Relaxed point defects in TeAl2O6 (P42/mnm)

Each is one defect in a periodic cell, named by the atoms that it adds and removes. Nearby atoms may have rearranged, and its site needn't be the most stable one. Unless it was free, the lattice is the bulk crystal's, which may come from another functional.

One interstitial F atom (Al20FO60Te10, charge -1), loosely relaxed in r2SCAN:
91
Lattice="4.4551 0 8.7242 4.4551 -8.9101 0 8.9101 4.4551 0" pbc="T T T"
Te 4.472 -8.874 0.022
Te 4.458 -4.464 0
Te 8.897 -4.473 0.005
O 5.815 -3.079 0.009
O 10.257 -3.096 0.011
O 7.554 -1.369 0.006
Te 4.464 0.017 0.045
Te 8.919 -0.004 0.002
F 2.152 0.315 0.756
Al 6.664 -6.79 1.395
Al 2.215 -2.225 1.436
Al 6.683 -2.234 1.445
Al 11.136 -2.232 1.442
Al 6.7 2.23 1.434
O 5.347 -5.302 1.485
O 9.782 -5.336 1.471
O 3.57 -3.607 1.479
O 8.03 -3.592 1.471
O 12.476 -3.582 1.5
O 5.359 -0.891 1.492
O 9.783 -0.878 1.475
O 8.05 0.871 1.472
O 9.555 3.374 1.513
O 3.94 1.091 1.562
O 5.803 -7.586 2.908
O 7.532 -5.807 2.9
O 11.972 -5.787 2.93
Al 4.462 -4.455 2.921
Al 8.903 -4.472 2.925
Al 13.335 -4.486 2.933
O 5.814 -3.096 2.915
O 10.255 -3.099 2.907
O 7.565 -1.352 2.913
O 12.009 -1.353 2.905
O 3.092 -1.324 2.887
Al 4.518 0.012 2.948
Al 8.913 0.005 2.938
O 5.893 1.32 2.943
O 10.286 1.334 2.914
O 8.059 -8.048 4.369
Te 6.684 -6.688 4.354
Te 11.145 -6.678 4.381
O 5.314 -5.32 4.366
O 9.759 -5.32 4.37
O 8.044 -3.595 4.362
O 12.494 -3.595 4.375
Te 6.689 -2.225 4.373
Te 11.136 -2.221 4.367
O 5.323 -0.865 4.391
O 9.776 -0.853 4.373
O 8.074 0.875 4.394
O 12.516 0.868 4.363
Te 11.144 2.23 4.363
O 9.762 3.581 4.374
O 7.554 -5.819 5.827
O 12.011 -5.803 5.838
Al 8.897 -4.438 5.798
Al 13.361 -4.45 5.81
O 5.816 -3.096 5.835
O 10.25 -3.072 5.821
O 14.704 -3.101 5.814
O 7.571 -1.356 5.833
O 12.014 -1.349 5.831
Al 4.444 0.006 5.827
Al 8.92 0.013 5.833
Al 13.374 -0.003 5.806
O 5.797 1.366 5.831
O 10.278 1.358 5.833
O 12.025 3.093 5.82
O 7.949 -8.116 7.235
O 9.831 -5.202 7.207
Al 11.08 -6.638 7.274
O 14.225 -5.334 7.259
O 8.014 -3.606 7.251
O 12.481 -3.584 7.269
Al 15.594 -2.256 7.283
Al 6.713 -2.234 7.298
Al 11.122 -2.216 7.293
O 14.237 -0.889 7.26
O 5.375 -0.842 7.288
O 9.797 -0.842 7.275
O 8 0.871 7.298
O 12.517 0.878 7.257
Al 11.157 2.238 7.289
O 9.849 -7.168 8.545
O 7.518 -5.812 8.717
O 11.979 -5.845 8.722
O 7.692 -1.513 8.722
O 10.338 1.346 8.698
O 14.746 1.348 8.717
O 11.982 3.115 8.708

One interstitial F atom (Al20FO60Te10, charge +1), loosely relaxed in r2SCAN:
91
Lattice="4.4551 0 8.7242 4.4551 -8.9101 0 8.9101 4.4551 0" pbc="T T T"
O 1.345 -0.165 0.934
O 5.357 -5.337 1.436
O 12.492 -3.602 1.424
Al 6.685 -2.205 1.435
Al 11.132 -2.183 1.433
O 9.784 -0.848 1.446
O 3.57 0.909 1.427
Al 6.639 2.21 1.448
Al 6.752 -6.599 1.474
O 9.793 -5.305 1.451
O 3.611 -3.626 1.459
O 8.05 -3.554 1.455
Al 2.299 -2.349 1.464
O 5.33 -0.849 1.456
O 8.026 0.896 1.47
O 9.722 3.267 1.801
O 5.809 -7.524 2.888
O 7.579 -5.772 2.909
O 11.973 -5.781 2.892
Al 4.475 -4.455 2.921
Al 8.93 -4.417 2.918
O 5.816 -3.093 2.885
O 10.284 -3.08 2.883
O 3.128 -1.375 2.884
O 7.554 -1.337 2.888
O 12.027 -1.348 2.887
Al 4.443 0.005 2.895
Al 8.904 0 2.925
O 10.318 1.268 2.937
O 5.782 1.367 2.888
Al 13.343 -4.438 2.98
O 8.036 -8.036 4.333
Te 11.124 -6.664 4.34
O 5.323 -0.843 4.33
O 8.036 0.884 4.347
Te 6.684 -6.656 4.358
O 5.326 -5.294 4.357
O 9.775 -5.29 4.353
O 8.059 -3.559 4.351
O 12.509 -3.562 4.366
Te 6.683 -2.213 4.351
Te 11.136 -2.2 4.36
O 9.75 -0.87 4.361
O 12.519 0.879 4.362
Te 11.143 2.233 4.36
O 9.791 3.616 4.39
Al 4.469 0.018 5.722
O 7.555 -5.773 5.81
O 12.046 -5.77 5.776
Al 8.914 -4.419 5.781
Al 13.389 -4.418 5.803
O 5.807 -3.076 5.821
O 10.273 -3.078 5.818
O 14.711 -3.056 5.823
O 7.537 -1.328 5.823
O 12.017 -1.327 5.817
Al 8.891 0.011 5.787
Al 13.362 0.03 5.793
O 5.815 1.397 5.816
O 10.246 1.358 5.813
O 12.01 3.111 5.823
O 7.99 -7.964 7.163
Al 11.225 -6.559 7.196
O 9.824 -5.268 7.214
O 8.031 -3.586 7.247
O 5.288 -0.81 7.204
O 9.785 -0.846 7.238
O 14.252 -5.305 7.261
O 12.503 -3.558 7.256
Al 6.686 -2.216 7.276
Al 11.142 -2.201 7.27
Al 15.551 -2.136 7.262
O 14.229 -0.828 7.258
O 7.991 0.88 7.269
O 12.481 0.9 7.254
Al 11.093 2.198 7.251
F 10.202 -7.264 8.536
Te 17.627 -4.441 8.581
O 7.577 -5.82 8.704
O 12.02 -5.79 8.709
Te 8.941 -4.443 8.694
Te 13.381 -4.418 8.72
O 10.283 -3.065 8.716
O 14.761 -3.067 8.708
O 7.623 -1.45 8.715
O 11.997 -1.341 8.716
Te 8.905 -0.009 8.708
Te 13.346 0.032 8.723
O 10.259 1.371 8.711
O 14.719 1.4 8.72
O 11.979 3.057 8.715

One interstitial F atom (Al20FO60Te10, atomic moments summing to 0.9 μB), loosely relaxed in r2SCAN:
91
Lattice="4.4551 0 8.7242 4.4551 -8.9101 0 8.9101 4.4551 0" pbc="T T T"
O 7.516 -5.854 0.013
Te 8.906 -4.472 0.007
O 5.833 -3.095 0.019
O 10.261 -3.096 0.025
O 3.115 -1.379 0.038
O 7.559 -1.378 0.011
Te 4.479 0.002 0.047
Te 8.915 -0.007 0.008
O 10.288 1.352 0.004
O 7.491 3.052 0.001
F 2 0.794 0.63
Al 2.222 -2.241 1.446
Al 11.14 -2.22 1.448
O 5.355 -5.368 1.461
O 9.775 -5.353 1.473
O 3.599 -3.604 1.475
O 8.037 -3.606 1.479
O 12.491 -3.583 1.473
Al 6.696 -2.244 1.453
O 5.36 -0.917 1.487
O 9.789 -0.877 1.477
O 8.045 0.863 1.476
Al 6.673 2.192 1.455
O 9.664 3.48 1.462
Al 6.815 -6.635 1.554
O 3.876 0.995 1.582
O 5.841 -7.55 2.94
O 12.005 -5.801 2.901
Al 4.476 -4.47 2.928
Al 13.372 -4.462 2.924
Al 8.944 -4.445 2.943
O 5.829 -3.12 2.917
O 10.274 -3.096 2.903
O 7.566 -1.364 2.918
O 12.027 -1.359 2.903
O 3.096 -1.342 2.892
Al 8.915 -0.007 2.939
O 5.873 1.32 2.939
O 10.277 1.34 2.902
O 7.584 -5.776 2.974
Al 4.514 -0.027 2.959
O 8.058 -8.057 4.381
Te 6.694 -6.689 4.409
O 5.333 -5.317 4.38
O 9.795 -5.308 4.376
O 8.067 -3.586 4.379
O 12.506 -3.597 4.364
Te 6.695 -2.239 4.382
Te 11.15 -2.222 4.372
O 5.321 -0.887 4.387
O 9.782 -0.863 4.374
O 8.075 0.865 4.381
O 12.513 0.855 4.361
Te 6.706 2.231 4.365
Te 11.143 2.217 4.361
O 9.779 3.588 4.366
O 12.035 -5.81 5.825
Al 13.368 -4.456 5.805
Al 8.918 -4.43 5.806
O 5.819 -3.105 5.844
O 10.27 -3.078 5.827
O 14.685 -3.09 5.839
O 12.023 -1.352 5.838
O 7.556 -1.35 5.844
Al 4.445 -0.009 5.806
Al 8.911 -0.003 5.825
Al 13.373 -0.001 5.811
O 10.265 1.341 5.827
O 5.815 1.351 5.802
O 12.019 3.068 5.823
O 7.572 -5.82 5.863
O 7.861 -8.164 7.207
Al 11.135 -6.653 7.239
O 9.844 -5.215 7.218
O 14.225 -5.348 7.267
O 8.038 -3.571 7.272
O 12.487 -3.595 7.273
Al 6.695 -2.226 7.305
Al 11.137 -2.226 7.297
Al 15.565 -2.24 7.3
O 5.327 -0.863 7.281
O 9.782 -0.872 7.284
O 14.238 -0.882 7.27
O 8.016 0.868 7.3
O 12.505 0.87 7.266
Al 11.128 2.199 7.273
O 9.649 -7.251 8.238
O 7.531 -5.812 8.719
Te 8.925 -4.457 8.723
O 10.315 1.332 8.711
Te 13.263 4.404 8.711
